Relaxed surfaces of KO3Pt2 (R-3m)

Miller indices refer to the conventional cell with roughly a = 6.2 Å, c = 18.0 Å. A slab's termination, or an adsorbate's site, needn't be the most stable one. Unless it was free, the lattice is the bulk crystal's, which may come from another functional.

A (0001) slab (4 K, 12 O and 8 Pt atoms), relaxed in r2SCAN+rVV10:
24
Lattice="6.2653 0 0 -3.1327 5.4259 0 0 0 27.3197" pbc="T T F"
K 0 0 7.98
O 0 1.799 9.736
O -1.574 4.526 9.736
O 1.574 4.526 9.736
Pt 1.565 0.904 10.685
Pt 4.7 0.904 10.685
Pt 0 3.617 10.65
Pt 3.133 3.618 10.685
O -1.56 2.717 11.619
O 1.56 2.717 11.619
O 0 5.419 11.619
K 3.133 1.809 13.568
K 0 3.617 13.752
O 3.133 0.007 15.7
O 1.573 2.709 15.7
O 4.693 2.709 15.7
Pt 0 1.807 16.634
Pt -1.567 4.522 16.634
Pt 1.567 4.522 16.634
Pt 3.133 1.809 16.67
O 1.558 0.9 17.583
O 4.707 0.9 17.583
O 3.133 3.627 17.583
K 0 0 19.34
